Relaxed structures: P63/m Ti3Se4(10-10) on Fm-3m Al(111)

4 cells of Ti3Se4(10-10) on 20 of Al(111), with [1-210] along [2-1-1]; the film is strained by −1.1% and −1.5% in the plane and +0.9% along its normal. The learned potential PET-MAD placed the film on the substrate, for up to three pairs of terminations. DFT then relaxed up to 6 Å on each side of the interface, with the rest of the substrate held and the rest of the film rigid, and the same atoms of each slab alone.

The interface (120 Al, 64 Se and 48 Ti atoms), relaxed in r2SCAN+rVV10:
232
Lattice="-8.4381 4.8717 0 -7.0317 -12.1793 0 0 0 43.2" pbc="T T F"
Al -9.846 -8.941 7.023
Al -7.034 -8.941 7.023
Al -14.065 -6.505 7.023
Al -11.253 -6.505 7.023
Al -8.44 -6.505 7.023
Al -5.627 -6.505 7.023
Al -12.659 -4.069 7.023
Al -9.846 -4.069 7.023
Al -7.034 -4.069 7.023
Al -4.221 -4.069 7.023
Al -11.252 -1.633 7.023
Al -8.44 -1.633 7.023
Al -5.627 -1.633 7.023
Al -2.814 -1.633 7.023
Al -9.846 0.803 7.023
Al -7.034 0.803 7.023
Al -4.221 0.803 7.023
Al -1.408 0.803 7.023
Al -8.44 3.239 7.023
Al -5.627 3.239 7.023
Al -7.03 -10.56 9.342
Al -11.249 -8.124 9.342
Al -8.437 -8.124 9.342
Al -5.624 -8.124 9.342
Al -12.655 -5.688 9.342
Al -9.843 -5.688 9.342
Al -7.03 -5.688 9.342
Al -4.217 -5.688 9.342
Al -11.249 -3.252 9.342
Al -8.437 -3.252 9.342
Al -5.624 -3.252 9.342
Al -2.811 -3.252 9.342
Al -9.843 -0.816 9.342
Al -7.03 -0.816 9.342
Al -4.217 -0.816 9.342
Al -1.405 -0.816 9.342
Al -8.437 1.62 9.342
Al -5.624 1.62 9.342
Al -2.811 1.62 9.342
Al -7.03 4.056 9.342
Al -8.438 -9.744 11.638
Al -5.625 -9.743 11.638
Al -12.657 -7.308 11.638
Al -9.844 -7.308 11.638
Al -7.032 -7.308 11.638
Al -4.219 -7.308 11.638
Al -11.251 -4.872 11.638
Al -8.438 -4.872 11.638
Al -5.625 -4.872 11.638
Al -2.813 -4.872 11.638
Al -9.844 -2.436 11.638
Al -7.032 -2.436 11.638
Al -4.219 -2.436 11.638
Al -1.406 -2.436 11.638
Al -8.438 0 11.638
Al -5.625 0 11.638
Al -2.813 0 11.638
Al 0 0 11.638
Al -7.032 2.436 11.638
Al -4.219 2.436 11.638
Al -9.844 -8.931 13.935
Al -7.032 -8.932 13.935
Al -14.063 -6.496 13.935
Al -11.251 -6.496 13.935
Al -8.438 -6.496 13.935
Al -5.625 -6.496 13.935
Al -12.657 -4.06 13.935
Al -9.844 -4.06 13.935
Al -7.032 -4.06 13.935
Al -4.219 -4.06 13.935
Al -11.251 -1.624 13.935
Al -8.438 -1.624 13.935
Al -5.625 -1.624 13.935
Al -2.813 -1.624 13.935
Al -9.844 0.812 13.935
Al -7.032 0.812 13.935
Al -4.219 0.812 13.935
Al -1.406 0.812 13.935
Al -8.438 3.248 13.935
Al -5.625 3.248 13.935
Al -7.003 -10.568 16.201
Al -9.842 -10.54 16.192
Al -8.441 -8.095 16.208
Al -12.669 -5.674 16.229
Al -9.858 -5.67 16.209
Al -7.054 -5.671 16.234
Al -5.648 -3.257 16.208
Al -2.787 -3.266 16.201
Al -11.291 -3.224 16.219
Al -8.456 -3.243 16.209
Al -9.858 -0.806 16.229
Al -4.231 -0.821 16.192
Al -1.353 -0.842 16.171
Al -11.264 -8.118 16.271
Al -5.655 -8.102 16.281
Al -4.248 -5.667 16.281
Al -7.039 -0.801 16.271
Al -8.414 1.611 16.252
Al -5.622 1.622 16.339
Al -7.008 4.047 16.251
Al -2.701 -0.064 18.347
Al -8.386 -9.862 18.442
Al -4.09 -2.422 18.44
Al -9.916 -7.215 18.516
Al -11.344 -4.812 18.52
Al -8.584 -4.787 18.522
Al -9.942 -2.384 18.521
Al -7.145 -2.421 18.516
Al -5.638 -9.764 18.591
Al -7.136 -7.352 18.629
Al -4.301 -7.26 18.632
Al -5.636 -4.759 18.628
Al -11.237 0.021 18.591
Al -9.754 2.412 18.55
Al -8.373 4.806 18.55
Al -11.127 -9.745 18.674
Al -12.667 -7.312 18.663
Al -5.559 -0.106 18.675
Al -8.438 0.01 18.665
Al -6.956 2.392 18.794
Ti -9.018 -8.548 20.665
Ti -7.231 -5.564 20.696
Ti -5.541 -2.524 20.665
Ti -3.772 0.559 20.699
Se -11.198 -7.337 21.219
Se -9.384 -4.32 21.223
Se -7.679 -1.241 21.219
Se -5.942 1.811 21.264
Se -9.081 -10.562 22.149
Se -3.828 -1.463 22.148
Se -7.306 -7.555 22.186
Se -5.545 -4.503 22.185
Ti -11.238 -9.32 22.8
Ti -9.483 -6.313 22.797
Ti -7.708 -3.238 22.797
Ti -5.982 -0.215 22.8
Se -13.141 -8.235 24.276
Se -11.384 -5.195 24.271
Se -9.624 -2.147 24.271
Se -7.87 0.894 24.276
Se -9.734 -8.181 24.568
Se -7.974 -5.135 24.559
Se -6.217 -2.088 24.568
Se -4.465 0.958 24.558
Se -1.284 -0.878 24.748
Ti -9.002 -10.632 24.804
Se -6.556 -10.018 24.755
Ti -7.238 -7.593 24.814
Se -4.795 -6.971 24.756
Ti -5.478 -4.545 24.814
Se -3.036 -3.922 24.754
Ti -3.728 -1.498 24.804
Ti -12.956 -6.312 25.921
Ti -11.196 -3.27 25.917
Ti -9.442 -0.225 25.921
Ti -7.685 2.823 25.919
Ti -11.584 -9.141 26.101
Ti -9.822 -6.094 26.093
Ti -8.068 -3.056 26.093
Ti -6.31 -0.006 26.101
Ti -7.111 -9.7 27.23
Ti -5.353 -6.655 27.23
Ti -3.595 -3.61 27.23
Ti -1.838 -0.565 27.23
Se -9.551 -10.32 27.279
Se -7.793 -7.275 27.279
Se -6.035 -4.23 27.279
Se -4.277 -1.185 27.279
Se -14.798 -7.276 27.459
Se -13.04 -4.231 27.459
Se -11.282 -1.186 27.459
Se -9.524 1.859 27.459
Se -11.389 -7.225 27.735
Se -9.631 -4.18 27.735
Se -7.873 -1.135 27.735
Se -6.115 1.91 27.735
Ti -13.276 -6.125 29.207
Ti -11.518 -3.08 29.207
Ti -9.76 -0.035 29.207
Ti -8.002 3.01 29.207
Se -6.983 -9.761 29.879
Se -5.225 -6.716 29.879
Se -3.467 -3.671 29.879
Se -1.709 -0.627 29.879
Se -13.317 -8.13 30.755
Se -11.559 -5.085 30.755
Se -9.801 -2.04 30.755
Se -8.043 1.005 30.755
Ti -7.022 -11.76 31.429
Ti -5.264 -8.716 31.429
Ti -3.506 -5.671 31.429
Ti -1.749 -2.626 31.429
Se -8.872 -10.695 33.008
Se -7.114 -7.65 33.008
Se -5.356 -4.605 33.008
Se -3.598 -1.56 33.008
Se -10.634 -7.649 33.131
Se -13.867 -5.778 33.15
Se -8.876 -4.605 33.131
Se -12.109 -2.733 33.15
Se -7.118 -1.56 33.131
Se -10.351 0.312 33.15
Se -5.36 1.485 33.131
Se -8.593 3.357 33.15
Ti -13.105 -8.25 33.339
Ti -11.347 -5.205 33.339
Ti -9.589 -2.16 33.339
Ti -7.831 0.885 33.339
Ti -8.728 -8.746 34.648
Ti -6.97 -5.701 34.648
Ti -5.212 -2.656 34.648
Ti -3.454 0.389 34.648
Ti -7.228 -11.641 34.724
Ti -5.47 -8.596 34.724
Ti -3.712 -5.552 34.724
Ti -1.954 -2.507 34.724
Ti -11.187 -7.32 35.5
Ti -9.429 -4.275 35.5
Ti -7.671 -1.23 35.5
Ti -5.913 1.815 35.5
Se -13.613 -7.952 35.866
Se -11.855 -4.907 35.866
Se -10.098 -1.862 35.866
Se -8.339 1.183 35.866
Se -10.58 -9.707 36.26
Se -7.069 -9.704 36.294
Se -8.822 -6.662 36.26
Se -5.311 -6.659 36.294
Se -7.064 -3.617 36.26
Se -3.553 -3.614 36.294
Se -5.306 -0.572 36.26
Se -1.795 -0.569 36.294

The strained slab of P63/m Ti3Se4(10-10) alone (64 Se and 48 Ti atoms), relaxed in r2SCAN+rVV10:
112
Lattice="-8.4381 4.8717 0 -7.0317 -12.1793 0 0 0 28.8" pbc="T T F"
Ti -9.42 -8.58 6.681
Ti -7.472 -5.208 6.682
Ti -5.904 -2.49 6.681
Ti -3.955 0.884 6.681
Se -11.348 -7.225 6.967
Se -9.608 -4.213 6.968
Se -7.833 -1.135 6.967
Se -6.093 1.876 6.968
Se -7.418 -7.487 7.799
Se -3.902 -1.397 7.799
Se -9.036 -10.612 7.997
Se -5.52 -4.522 7.996
Ti -11.261 -9.326 8.538
Ti -7.746 -3.236 8.538
Ti -9.574 -6.243 8.583
Ti -6.058 -0.153 8.583
Se -13.177 -8.218 10.107
Se -11.428 -5.168 10.083
Se -9.661 -2.128 10.107
Se -7.913 0.922 10.083
Se -9.766 -8.154 10.341
Se -8.014 -5.119 10.341
Se -6.251 -2.065 10.341
Se -4.498 0.97 10.341
Ti -9.023 -10.62 10.605
Se -6.582 -9.986 10.553
Ti -7.287 -7.563 10.578
Se -4.836 -6.961 10.553
Ti -5.507 -4.531 10.605
Se -3.066 -3.896 10.552
Ti -3.771 -1.473 10.578
Se -1.32 -0.872 10.553
Ti -12.988 -6.286 11.726
Ti -11.239 -3.256 11.726
Ti -9.472 -0.196 11.726
Ti -7.723 2.834 11.726
Ti -11.591 -9.137 11.895
Ti -9.852 -6.081 11.897
Ti -8.075 -3.048 11.895
Ti -6.336 0.009 11.897
Ti -7.143 -9.682 13.028
Ti -5.385 -6.637 13.028
Ti -3.627 -3.592 13.028
Ti -1.869 -0.548 13.028
Se -9.582 -10.302 13.077
Se -7.824 -7.257 13.077
Se -6.066 -4.212 13.077
Se -4.309 -1.168 13.077
Se -14.829 -7.258 13.257
Se -13.071 -4.213 13.257
Se -11.313 -1.168 13.257
Se -9.555 1.876 13.257
Se -11.42 -7.207 13.532
Se -9.662 -4.162 13.532
Se -7.904 -1.117 13.532
Se -6.147 1.928 13.532
Ti -13.307 -6.107 15.005
Ti -11.55 -3.062 15.005
Ti -9.792 -0.017 15.005
Ti -8.034 3.027 15.005
Se -7.014 -9.743 15.677
Se -5.256 -6.698 15.677
Se -3.498 -3.654 15.677
Se -1.74 -0.609 15.677
Se -13.348 -8.112 16.552
Se -11.591 -5.067 16.552
Se -9.833 -2.022 16.552
Se -8.075 1.022 16.552
Ti -7.054 -11.743 17.226
Ti -5.296 -8.698 17.226
Ti -3.538 -5.653 17.226
Ti -1.78 -2.608 17.226
Se -8.903 -10.677 18.806
Se -7.146 -7.632 18.806
Se -5.388 -4.587 18.806
Se -3.63 -1.542 18.806
Se -10.665 -7.632 18.928
Se -13.898 -5.76 18.947
Se -8.907 -4.587 18.928
Se -12.14 -2.716 18.947
Se -7.149 -1.542 18.928
Se -10.382 0.329 18.947
Se -5.391 1.503 18.928
Se -8.624 3.374 18.947
Ti -13.137 -8.232 19.137
Ti -11.379 -5.187 19.137
Ti -9.621 -2.142 19.137
Ti -7.863 0.902 19.137
Ti -8.76 -8.728 20.445
Ti -7.002 -5.683 20.445
Ti -5.244 -2.639 20.445
Ti -3.486 0.406 20.445
Ti -7.26 -11.624 20.521
Ti -5.502 -8.579 20.521
Ti -3.744 -5.534 20.521
Ti -1.986 -2.489 20.521
Ti -11.218 -7.302 21.297
Ti -9.46 -4.257 21.297
Ti -7.702 -1.212 21.297
Ti -5.944 1.833 21.297
Se -13.645 -7.934 21.663
Se -11.887 -4.889 21.663
Se -10.129 -1.844 21.663
Se -8.371 1.201 21.663
Se -10.611 -9.689 22.057
Se -7.101 -9.686 22.091
Se -8.853 -6.644 22.057
Se -5.343 -6.641 22.091
Se -7.095 -3.599 22.057
Se -3.585 -3.596 22.091
Se -5.337 -0.555 22.057
Se -1.827 -0.551 22.091

The interface (120 Al, 64 Se and 48 Ti atoms), relaxed in r2SCAN+rVV10:
232
Lattice="-8.4381 4.8717 0 -7.0317 -12.1793 0 0 0 43.2" pbc="T T F"
Al -9.846 -8.941 7.009
Al -7.034 -8.941 7.009
Al -14.065 -6.505 7.009
Al -11.253 -6.505 7.009
Al -8.44 -6.505 7.009
Al -5.627 -6.505 7.009
Al -12.659 -4.069 7.009
Al -9.846 -4.069 7.009
Al -7.034 -4.069 7.009
Al -4.221 -4.069 7.009
Al -11.252 -1.633 7.009
Al -8.44 -1.633 7.009
Al -5.627 -1.633 7.009
Al -2.814 -1.633 7.009
Al -9.846 0.803 7.009
Al -7.034 0.803 7.009
Al -4.221 0.803 7.009
Al -1.408 0.803 7.009
Al -8.44 3.239 7.009
Al -5.627 3.239 7.009
Al -7.03 -10.56 9.327
Al -11.249 -8.124 9.327
Al -8.437 -8.124 9.327
Al -5.624 -8.124 9.327
Al -12.655 -5.688 9.327
Al -9.843 -5.688 9.327
Al -7.03 -5.688 9.327
Al -4.217 -5.688 9.327
Al -11.249 -3.252 9.327
Al -8.437 -3.252 9.327
Al -5.624 -3.252 9.327
Al -2.811 -3.252 9.327
Al -9.843 -0.816 9.327
Al -7.03 -0.816 9.327
Al -4.217 -0.816 9.327
Al -1.405 -0.816 9.327
Al -8.437 1.62 9.327
Al -5.624 1.62 9.327
Al -2.811 1.62 9.327
Al -7.03 4.056 9.327
Al -8.438 -9.744 11.624
Al -5.625 -9.743 11.624
Al -12.657 -7.308 11.624
Al -9.844 -7.308 11.624
Al -7.032 -7.308 11.624
Al -4.219 -7.308 11.624
Al -11.251 -4.872 11.624
Al -8.438 -4.872 11.624
Al -5.625 -4.872 11.624
Al -2.813 -4.872 11.624
Al -9.844 -2.436 11.624
Al -7.032 -2.436 11.624
Al -4.219 -2.436 11.624
Al -1.406 -2.436 11.624
Al -8.438 0 11.624
Al -5.625 0 11.624
Al -2.813 0 11.624
Al 0 0 11.624
Al -7.032 2.436 11.624
Al -4.219 2.436 11.624
Al -9.844 -8.931 13.92
Al -7.032 -8.932 13.92
Al -14.063 -6.496 13.92
Al -11.251 -6.496 13.92
Al -8.438 -6.496 13.92
Al -5.625 -6.496 13.92
Al -12.657 -4.06 13.92
Al -9.844 -4.06 13.92
Al -7.032 -4.06 13.92
Al -4.219 -4.06 13.92
Al -11.251 -1.624 13.92
Al -8.438 -1.624 13.92
Al -5.625 -1.624 13.92
Al -2.813 -1.624 13.92
Al -9.844 0.812 13.92
Al -7.032 0.812 13.92
Al -4.219 0.812 13.92
Al -1.406 0.812 13.92
Al -8.438 3.248 13.92
Al -5.625 3.248 13.92
Al -5.606 -8.128 16.15
Al -7.024 -10.572 16.198
Al -11.237 -8.132 16.225
Al -8.426 -8.141 16.201
Al -12.63 -5.705 16.191
Al -9.827 -5.692 16.212
Al -7.006 -5.681 16.203
Al -4.201 -5.682 16.207
Al -11.221 -3.257 16.195
Al -8.42 -3.253 16.228
Al -5.599 -3.252 16.23
Al -9.836 -0.811 16.233
Al -7.013 -0.822 16.242
Al -4.196 -0.825 16.23
Al -8.435 1.623 16.246
Al -5.607 1.614 16.241
Al -2.796 1.603 16.229
Al -7.026 4.052 16.23
Al -2.8 -3.254 16.257
Al -1.394 -0.819 16.254
Al -14.02 -4.861 18.42
Al -12.648 -2.487 18.442
Al -9.811 -7.327 18.534
Al -7.009 -7.322 18.454
Al -11.216 -4.899 18.549
Al -8.407 -4.893 18.542
Al -11.211 -9.759 18.588
Al -8.385 -9.727 18.586
Al -15.397 -7.276 18.597
Al -12.588 -7.274 18.557
Al -5.612 -4.926 18.6
Al -9.84 -2.514 18.558
Al -6.998 -2.462 18.592
Al -4.184 -2.478 18.641
Al -11.237 -0.075 18.608
Al -8.41 -0.055 18.563
Al -5.581 -0.025 18.604
Al -2.756 -0.004 18.64
Al -9.793 2.412 18.633
Al -6.966 2.448 18.564
Se -7.678 -8.958 21.144
Se -14.437 -7.081 21.193
Se -5.88 -5.84 21.154
Se -12.669 -3.994 21.181
Se -4.133 -2.813 21.217
Se -10.886 -0.932 21.2
Se -2.403 0.187 21.213
Se -9.15 2.083 21.221
Se -11.267 -8.884 21.557
Ti -11.953 -6.431 21.623
Se -9.491 -5.834 21.562
Ti -10.206 -3.403 21.642
Se -7.739 -2.774 21.558
Se -5.981 0.255 21.556
Ti -8.444 -0.335 21.725
Ti -6.7 2.684 21.717
Ti -7.48 -6.998 22.744
Ti -9.254 -10.042 22.792
Ti -6.03 -9.872 22.82
Ti -4.262 -6.815 22.828
Ti -5.73 -3.936 22.8
Ti -3.979 -0.901 22.832
Ti -2.495 -3.777 22.875
Ti -0.746 -0.747 22.87
Ti -11.795 -8.564 24.045
Ti -10.042 -5.518 24.033
Ti -8.281 -2.477 24.047
Se -12.489 -6.136 24.075
Se -10.731 -3.089 24.089
Ti -6.523 0.57 24.055
Se -7.22 3.003 24.147
Se -8.979 -0.043 24.154
Se -9.294 -7.973 24.294
Se -7.543 -4.939 24.296
Se -5.794 -1.885 24.319
Se -4.03 1.166 24.316
Se -7.594 -10.98 24.49
Se -5.844 -7.944 24.464
Se -4.087 -4.907 24.496
Se -2.322 -1.855 24.521
Ti -9.489 -9.897 26.023
Ti -7.731 -6.852 26.023
Ti -5.973 -3.808 26.023
Ti -4.215 -0.763 26.023
Se -11.633 -8.662 26.695
Se -9.876 -5.617 26.695
Se -8.118 -2.572 26.695
Se -6.36 0.473 26.695
Se -7.772 -8.857 27.571
Se -6.014 -5.813 27.571
Se -4.256 -2.768 27.571
Se -2.498 0.277 27.571
Ti -9.915 -7.616 28.244
Ti -8.157 -4.571 28.244
Ti -6.399 -1.527 28.244
Ti -4.641 1.518 28.244
Se -11.8 -6.522 29.718
Se -10.043 -3.477 29.718
Se -8.285 -0.432 29.718
Se -6.527 2.613 29.718
Se -10.147 -9.512 29.99
Se -8.389 -6.467 29.99
Se -6.631 -3.422 29.99
Se -4.874 -0.378 29.99
Se -6.958 -11.343 30.172
Ti -7.638 -8.913 30.219
Se -5.201 -8.299 30.172
Ti -5.88 -5.868 30.219
Se -3.443 -5.254 30.172
Ti -4.122 -2.823 30.219
Se -1.685 -2.209 30.172
Ti -2.364 0.222 30.219
Ti -13.371 -7.634 31.349
Ti -11.613 -4.59 31.349
Ti -9.855 -1.545 31.349
Ti -8.097 1.5 31.349
Ti -10.256 -7.413 31.54
Ti -8.498 -4.368 31.54
Ti -6.74 -1.323 31.54
Ti -4.982 1.722 31.54
Ti -7.554 -10.996 32.622
Ti -5.796 -7.952 32.622
Ti -4.038 -4.907 32.622
Ti -2.28 -1.862 32.622
Se -8.232 -8.578 32.695
Se -6.474 -5.534 32.695
Se -4.716 -2.489 32.695
Se -2.958 0.556 32.695
Se -13.485 -5.543 32.875
Se -11.727 -2.498 32.875
Se -9.969 0.547 32.875
Se -8.211 3.592 32.875
Se -11.822 -8.539 33.164
Se -10.064 -5.494 33.164
Se -8.306 -2.449 33.164
Se -6.548 0.596 33.164
Ti -13.702 -7.448 34.66
Ti -11.944 -4.404 34.66
Ti -10.186 -1.359 34.66
Ti -8.428 1.686 34.66
Se -7.485 -11.044 35.319
Se -5.727 -7.999 35.319
Se -3.969 -4.955 35.319
Se -2.211 -1.91 35.319
Se -11.891 -6.462 36.23
Se -10.133 -3.417 36.23
Se -8.375 -0.372 36.23
Se -6.617 2.672 36.23
Ti -13.935 -5.29 36.469
Ti -12.177 -2.245 36.469
Ti -10.419 0.8 36.469
Ti -8.661 3.845 36.469

The strained slab of P63/m Ti3Se4(10-10) alone (64 Se and 48 Ti atoms), relaxed in r2SCAN+rVV10:
112
Lattice="-8.4381 4.8717 0 -7.0317 -12.1793 0 0 0 28.8" pbc="T T F"
Se -7.666 -8.92 6.726
Se -14.378 -7.074 6.726
Se -5.908 -5.875 6.726
Se -12.62 -4.029 6.726
Se -4.15 -2.83 6.726
Se -10.862 -0.985 6.726
Se -2.392 0.214 6.726
Se -9.104 2.06 6.726
Se -11.319 -8.841 7.155
Se -9.561 -5.796 7.155
Se -7.803 -2.751 7.155
Se -6.045 0.293 7.155
Ti -12.013 -6.41 7.413
Ti -10.255 -3.365 7.413
Ti -8.497 -0.32 7.413
Ti -6.739 2.724 7.413
Ti -9.275 -10.021 8.299
Ti -7.517 -6.976 8.299
Ti -5.759 -3.931 8.299
Ti -4.001 -0.886 8.299
Ti -5.993 -9.886 8.369
Ti -4.235 -6.841 8.369
Ti -2.477 -3.796 8.369
Ti -0.719 -0.751 8.369
Ti -11.788 -8.57 9.675
Ti -10.03 -5.525 9.675
Ti -8.273 -2.48 9.675
Ti -6.515 0.565 9.675
Se -12.517 -6.119 9.805
Se -10.759 -3.074 9.805
Se -9.002 -0.029 9.805
Se -7.244 3.015 9.805
Se -9.293 -7.98 9.885
Se -7.535 -4.936 9.885
Se -5.777 -1.891 9.885
Se -4.019 1.154 9.885
Se -7.617 -10.978 10.001
Se -5.859 -7.933 10.001
Se -4.101 -4.888 10.001
Se -2.343 -1.844 10.001
Ti -9.468 -9.909 11.613
Ti -7.71 -6.864 11.613
Ti -5.952 -3.819 11.613
Ti -4.194 -0.775 11.613
Se -11.613 -8.673 12.285
Se -9.855 -5.629 12.285
Se -8.097 -2.584 12.285
Se -6.339 0.461 12.285
Se -7.751 -8.869 13.161
Se -5.993 -5.824 13.161
Se -4.235 -2.78 13.161
Se -2.477 0.265 13.161
Ti -9.895 -7.628 13.834
Ti -8.137 -4.583 13.834
Ti -6.379 -1.538 13.834
Ti -4.621 1.506 13.834
Se -11.78 -6.533 15.308
Se -10.022 -3.489 15.308
Se -8.264 -0.444 15.308
Se -6.506 2.601 15.308
Se -10.127 -9.524 15.58
Se -8.369 -6.479 15.58
Se -6.611 -3.434 15.58
Se -4.853 -0.389 15.58
Se -6.938 -11.355 15.762
Ti -7.618 -8.925 15.809
Se -5.18 -8.31 15.762
Ti -5.86 -5.88 15.809
Se -3.422 -5.266 15.762
Ti -4.102 -2.835 15.809
Se -1.664 -2.221 15.762
Ti -2.344 0.21 15.809
Ti -13.35 -7.646 16.939
Ti -11.592 -4.601 16.939
Ti -9.834 -1.557 16.939
Ti -8.076 1.488 16.939
Ti -10.236 -7.425 17.13
Ti -8.478 -4.38 17.13
Ti -6.72 -1.335 17.13
Ti -4.962 1.71 17.13
Ti -7.534 -11.008 18.212
Ti -5.776 -7.963 18.212
Ti -4.018 -4.919 18.212
Ti -2.26 -1.874 18.212
Se -8.212 -8.59 18.285
Se -6.454 -5.545 18.285
Se -4.696 -2.501 18.285
Se -2.938 0.544 18.285
Se -13.464 -5.555 18.465
Se -11.706 -2.51 18.465
Se -9.948 0.535 18.465
Se -8.19 3.58 18.465
Se -11.802 -8.55 18.754
Se -10.044 -5.506 18.754
Se -8.286 -2.461 18.754
Se -6.528 0.584 18.754
Ti -13.682 -7.46 20.25
Ti -11.924 -4.415 20.25
Ti -10.166 -1.371 20.25
Ti -8.408 1.674 20.25
Se -7.464 -11.056 20.909
Se -5.706 -8.011 20.909
Se -3.948 -4.966 20.909
Se -2.19 -1.922 20.909
Se -11.87 -6.474 21.82
Se -10.112 -3.429 21.82
Se -8.354 -0.384 21.82
Se -6.596 2.661 21.82
Ti -13.914 -5.302 22.059
Ti -12.156 -2.257 22.059
Ti -10.399 0.788 22.059
Ti -8.641 3.833 22.059
